Relaxed crystal structures

Be2GaO2(BO3) (Imma), relaxed in r2SCAN:
{"group": "Imma", "cell": {"a": 5.309, "b": 12.238, "c": 4.489}, "sites": [["Be", "8h", 0, 0.1398, 0.3905], ["Ga", "4a", 0, 0, 0], ["B", "4e", 0, 0.25, 0.8908], ["O", "4e", 0, 0.25, 0.1981], ["O", "8g", 0.25, 0.0688, 0.25], ["O", "8h", 0, 0.1516, 0.7422]]}

Mg2GaAlO5 (Ima2), relaxed in r2SCAN:
{"group": "Ima2", "cell": {"a": 13.343, "b": 5.158, "c": 5.166}, "sites": [["Mg", "8c", 0.1105, 0.0152, 0], ["Al", "4a", 0, 0, 0.4567], ["Ga", "4b", 0.25, 0.5425, 0.0208], ["O", "4b", 0.25, 0.6155, 0.3829], ["O", "8c", 0.033, 0.7437, 0.2033], ["O", "8c", 0.1378, 0.1172, 0.4029]]}

Mg2GaAlO5 (Cc), relaxed in r2SCAN:
{"group": "Ia", "cell": {"a": 13.351, "b": 5.271, "c": 5.139, "beta": 90.09}, "sites": [["Mg", "4a", 0.1105, 0.0511, 0], ["Mg", "4a", 0.8928, 0.9674, 0.0069], ["Al", "4a", -0.0005, -0.0068, 0.4627], ["Ga", "4a", 0.2517, 0.5634, 0.0282], ["O", "4a", 0.2497, 0.602, 0.3956], ["O", "4a", 0.0206, 0.8024, 0.1499], ["O", "4a", 0.9764, 0.3089, 0.2592], ["O", "4a", 0.1383, 0.092, 0.4231], ["O", "4a", 0.8606, 0.9021, 0.4015]]}

LiGaAl2O5 (Ima2), relaxed in r2SCAN:
{"group": "Ima2", "cell": {"a": 14.126, "b": 4.774, "c": 5.562}, "sites": [["Al", "8c", 0.1349, 0.9685, 0.32], ["Ga", "4a", 0, 0, 0.9633], ["Li", "4b", 0.25, 0.4658, 0.4498], ["O", "4b", 0.25, 0.1032, 0.323], ["O", "8c", 0.0524, 0.2318, 0.2502], ["O", "8c", 0.1276, 0.8127, 0.0225]]}

Mg2GaO2(BO3) (C2/c), relaxed in r2SCAN:
{"group": "C2/c", "cell": {"a": 13.364, "b": 5.002, "c": 5.503, "beta": 112.39}, "sites": [["Mg", "8f", 0.1314, 0.2489, 0.3089], ["Ga", "4c", 0.25, 0.25, 0], ["B", "4e", 0, 0.7282, 0.25], ["O", "4e", 0, 0.4579, 0.25], ["O", "8f", 0.0916, 0.1262, 0.9048], ["O", "8f", 0.2188, 0.4336, 0.6595]]}

LiGaB2O5 (Ima2), relaxed in r2SCAN:
{"group": "Ima2", "cell": {"a": 12.354, "b": 4.471, "c": 5.588}, "sites": [["B", "8c", 0.1453, 0.0269, 0.385], ["Ga", "4a", 0, 0, -0.0117], ["Li", "4b", 0.25, 0.5521, 0.2897], ["O", "4b", 0.25, 0.1505, 0.4064], ["O", "8c", 0.0733, 0.213, 0.2666], ["O", "8c", 0.1291, 0.7497, 0.9722]]}

Be2Ga2O5 (Ima2), relaxed in r2SCAN:
{"group": "Ima2", "cell": {"a": 12.727, "b": 4.653, "c": 5.263}, "sites": [["Be", "8c", 0.1283, 0.0706, 0.485], ["Ga", "4a", 0, 0, -0.0277], ["Ga", "4b", 0.25, 0.5375, 0.5844], ["O", "4b", 0.25, 0.1662, 0.4269], ["O", "8c", 0.071, 0.2488, 0.2221], ["O", "8c", 0.1318, 0.7685, -0.0179]]}

Be2Ga2O5 (Ima2), relaxed in PBEsol:
{"group": "Ima2", "cell": {"a": 12.751, "b": 4.662, "c": 5.257}, "sites": [["Be", "8c", 0.1285, 0.0717, 0.485], ["Ga", "4a", 0, 0, 0.9725], ["Ga", "4b", 0.25, 0.5399, 0.5858], ["O", "4b", 0.25, 0.1663, 0.429], ["O", "8c", 0.0714, 0.2479, 0.2229], ["O", "8c", 0.1318, 0.768, 0.9791]]}
